Relaxed surfaces of KNiF5 (P212121)

Miller indices refer to the conventional cell with roughly a = 13.6 Å, b = 5.6 Å, c = 4.8 Å. A slab's termination, or an adsorbate's site, needn't be the most stable one. Unless it was free, the lattice is the bulk crystal's, which may come from another functional.

A (100) slab (20 F, 4 K and 4 Ni atoms), relaxed in r2SCAN:
28
Lattice="4.7283 0 0 0 5.753 0 0 0 26.7657" pbc="T T F"
F 4.311 4.154 7.712
F 1.779 5.217 7.805
K 2.244 2.375 7.923
F 4.526 0.897 7.956
Ni 0.38 5.224 8.826
F 0.982 3.826 9.707
F 3.596 5.128 9.938
F 1.239 0.63 9.999
F 3.372 1.927 10.245
Ni 2.744 0.528 11.104
F 2.139 4.882 12
K 4.592 3.356 12.138
F 4.126 0.522 12.156
F 1.946 1.603 12.22
F 0.418 4.48 14.546
K 2.5 0.479 14.628
F 2.966 3.398 14.61
F 0.226 2.006 14.766
Ni 4.348 3.405 15.661
F 3.72 4.803 16.521
F 3.496 2.252 16.827
F 1.125 3.506 16.767
F 1.382 0.95 17.058
Ni 1.984 2.348 17.94
F 2.567 3.773 18.81
K 0.12 5.252 18.843
F 0.586 2.341 18.96
F 2.781 1.278 19.054

A (011) slab (60 F, 12 K and 12 Ni atoms), relaxed in r2SCAN:
84
Lattice="7.4467 0 0 0 13.5831 0 0 0 26.7219" pbc="T T F"
F 5.538 1.855 7.151
F 1.054 12.142 8.086
F 6.461 3.87 8.252
F 2.537 10.08 8.43
F 3.819 3.441 8.48
Ni 5.455 2.521 8.729
K 5.841 12.364 9.117
K 1.896 1.012 9.172
F 4.472 1.131 9.203
F 4.7 5.664 9.218
F 6.499 8.008 9.227
F 6.855 1.644 9.261
F 0.199 10.209 9.427
Ni 1.738 11.251 9.462
F 3.149 12.282 9.458
F 2.324 5.3 9.574
Ni 3.768 4.455 10.036
K 3.41 8.092 10.07
F 5.319 9.94 10.216
K 7.183 5.587 10.287
F 5.246 3.417 10.39
F 0.898 12.435 10.511
Ni 6.789 9.05 10.582
F 2.693 3.22 10.932
F 2.36 10.402 10.876
F 0.81 8.126 10.964
F 3.919 5.415 11.465
F 3.891 1.092 11.622
F 5.908 7.941 11.594
F 5.521 12.219 11.818
F 1.498 1.311 12.063
F 7.133 10.139 12.067
F 7.363 3.577 12.163
Ni 2.943 2.223 12.526
F 1.372 5.559 12.479
K 2.715 12.328 12.578
F 3.497 7.997 12.812
K 6.325 1.184 12.919
F 4.389 3.119 12.945
F 4.656 10.196 13.084
Ni 6.151 11.275 13.178
F 0.086 12.328 13.284
F 6.581 5.537 13.438
Ni 0.516 4.483 13.544
F 2.011 3.404 13.638
K 0.342 7.975 13.802
F 2.277 9.91 13.777
F 3.17 1.206 13.91
K 3.952 5.536 14.144
Ni 3.723 9.015 14.196
F 5.295 12.351 14.243
F 6.75 10.369 14.559
F 6.98 3.348 14.655
F 5.169 8.103 14.659
F 1.146 5.427 14.904
F 0.758 1.15 15.128
F 2.776 7.884 15.1
F 2.747 12.207 15.257
F 5.857 1.335 15.758
F 4.307 3.61 15.846
F 3.973 10.011 15.79
Ni 7.324 2.258 16.14
F 5.769 5.644 16.211
F 1.421 10.209 16.332
K 6.931 12.379 16.434
F 1.348 3.148 16.506
K 3.257 1.3 16.652
Ni 2.899 11.247 16.686
F 4.343 12.092 17.148
F 6.468 3.418 17.295
Ni 4.929 4.459 17.26
F 3.517 5.49 17.263
F 0.168 1.217 17.495
K 4.771 7.803 17.55
F 2.195 7.923 17.519
F 7.258 8.435 17.461
F 1.967 12.455 17.504
K 0.826 5.573 17.605
Ni 1.211 9.312 17.993
F 2.848 10.233 18.241
F 4.13 3.288 18.292
F 0.206 10.661 18.47
F 5.613 5.351 18.636
F 1.128 8.647 19.571

A (111) slab (60 F, 12 K and 12 Ni atoms), relaxed in r2SCAN with the first 30 atoms held:
84
Lattice="7.4467 0 0 3.0022 14.0657 0 0 0 26.2241" pbc="T T F"
F 7.419 6.774 11.308
F 1.81 2.218 11.389
F 8.015 4.366 11.867
F 5.701 11.386 11.98
Ni 6.55 5.478 12.068
F 5.193 6.553 12.266
F 1.973 9.008 12.293
F 4.009 13.416 12.278
F 6.787 1.92 12.634
K 2.526 6.371 12.778
F 5.528 4.119 12.853
F 3.214 11.106 12.957
K 6.433 8.808 13.203
K 8.703 13.297 13.174
F 4.45 1.869 13.307
Ni 4.679 12.169 13.34
F 7.22 6.024 13.613
F 8.306 10.681 13.711
F 6.036 13.198 13.709
Ni 2.322 9.719 13.844
Ni 5.905 2.663 13.931
K 1.794 1.553 14.029
F 2.893 4.019 14.049
F 3.776 8.719 13.986
F 5.334 10.952 14.423
F 7.367 3.428 14.529
F 8.886 8.426 14.594
F 3.81 12.909 14.649
F 4.416 5.826 14.835
F 6.254 1.269 14.917
F 2.948 7.728 7.824
F 3.54 5.477 8.504
F 8.087 7.38 8.548
F 8.607 12.265 8.519
F 4.041 0.212 8.685
Ni 2.134 6.471 8.684
F 5.077 9.945 8.744
F 2.397 2.858 9.133
F 1.118 5.072 9.306
K 5.497 7.34 9.336
F 6.254 12.031 9.463
K 9.362 9.936 9.598
K 1.362 0.162 9.679
F 7.479 2.805 9.788
Ni 7.75 13.106 9.806
F 6.114 0.092 10.083
F 3.899 11.618 10.128
F 2.593 7.166 10.186
Ni 5.358 10.658 10.304
Ni 1.478 3.604 10.397
K 4.806 2.427 10.471
F 5.898 4.97 10.519
F 6.809 9.652 10.493
F 2.924 4.401 11.012
F 4.446 9.357 11.032
F 8.392 11.941 10.972
F 6.866 13.943 11.106
F 5.021 3.407 15.401
Ni 3.55 4.509 15.601
F 2.627 10.342 15.61
F 8.751 12.537 15.697
F 2.182 5.571 15.83
F 7.48 10.274 16.187
F 3.689 0.815 16.277
F 2.542 3.156 16.327
K 6.947 5.444 16.293
F 1.254 1.003 16.721
K 3.377 7.742 16.754
F 8.252 7.74 16.834
F 5.875 8.265 16.819
Ni 8.93 11.229 16.813
K 5.491 12.423 16.762
F 4.244 5.053 17.133
K 6.141 0.674 17.548
Ni 2.719 1.689 17.501
F 2.901 11.96 17.493
Ni 7.253 9 17.579
F 7.965 12.151 17.914
F 8.894 9.838 18.046
F 4.193 2.341 18.188
F 6.22 10.191 18.329
F 2.811 0.307 18.542
F 1.706 2.545 18.631
F 7.137 7.99 18.959

A (101) slab (60 F, 12 K and 12 Ni atoms), relaxed in r2SCAN:
84
Lattice="5.753 0 0 0 14.3825 0 0 0 28.2529" pbc="T T F"
F 1.471 14.193 7.739
F 4.811 13.798 7.921
Ni 0.499 12.881 8.287
F 1.909 11.889 8.401
F 4.158 9.146 8.546
F 1.172 4.451 8.551
F 3.676 4.493 8.587
F 2.402 6.616 8.638
K 5.295 6.644 8.559
F 5.166 11.448 8.586
F 0.847 9.256 8.872
K 0.489 1.978 9.115
F 3.484 1.754 9.45
Ni 2.41 5.164 9.599
Ni 5.197 9.926 9.69
F 0.503 13.432 9.899
K 3.351 13.215 10.292
F 3.796 10.589 10.529
F 1.12 5.877 10.61
F 3.63 5.913 10.648
F 2.278 3.625 10.677
F 5.157 8.507 10.681
F 4.828 3.33 10.865
F 0.608 10.767 10.877
Ni 3.446 2.278 11.11
K 2.347 8.351 11.06
F 2.059 1.193 11.347
F 4.542 0.971 11.498
F 1.621 12.619 12.246
F 4.9 12.393 12.365
K 5.284 5.232 12.71
Ni 0.529 11.321 12.654
F 3.503 2.796 12.905
F 1.904 10.279 12.963
F 2.315 5.047 13.106
F 4.087 7.665 13.084
F 5.099 9.98 13.106
F 0.946 2.968 13.178
F 0.814 7.77 13.295
K 0.478 0.353 13.535
F 3.415 0.171 13.953
Ni 2.315 3.608 14.071
Ni 5.192 8.443 14.181
F 0.538 11.88 14.3
K 3.355 11.698 14.718
F 3.691 4.281 14.958
F 2.223 2.07 15.147
F 5.191 7.003 15.147
F 3.823 9.083 15.075
F 1.21 4.386 15.169
F 4.781 1.772 15.29
F 0.626 9.255 15.348
K 2.407 6.819 15.543
Ni 3.405 0.73 15.599
F 2.023 14.04 15.888
F 4.498 13.814 16.007
F 1.665 11.08 16.755
F 4.936 10.857 16.906
Ni 0.57 9.773 17.143
K 5.223 3.699 17.193
F 3.485 1.284 17.376
F 1.952 8.721 17.388
F 2.28 3.544 17.572
F 0.753 6.138 17.605
F 3.996 6.174 17.643
F 5.154 8.426 17.576
F 0.92 1.461 17.724
K 0.474 13.218 17.961
F 3.38 13.002 18.354
Ni 2.32 2.124 18.563
Ni 5.287 6.887 18.654
F 0.607 10.297 18.803
K 3.365 10.072 19.138
F 3.724 2.795 19.381
F 5.279 5.435 19.615
F 2.29 0.603 19.667
F 1.282 2.905 19.707
K 2.419 5.407 19.694
F 0.8 7.558 19.666
F 4.048 7.6 19.702
F 4.786 0.162 19.852
Ni 3.376 13.552 19.966
F 1.935 12.635 20.332
F 4.347 12.24 20.514
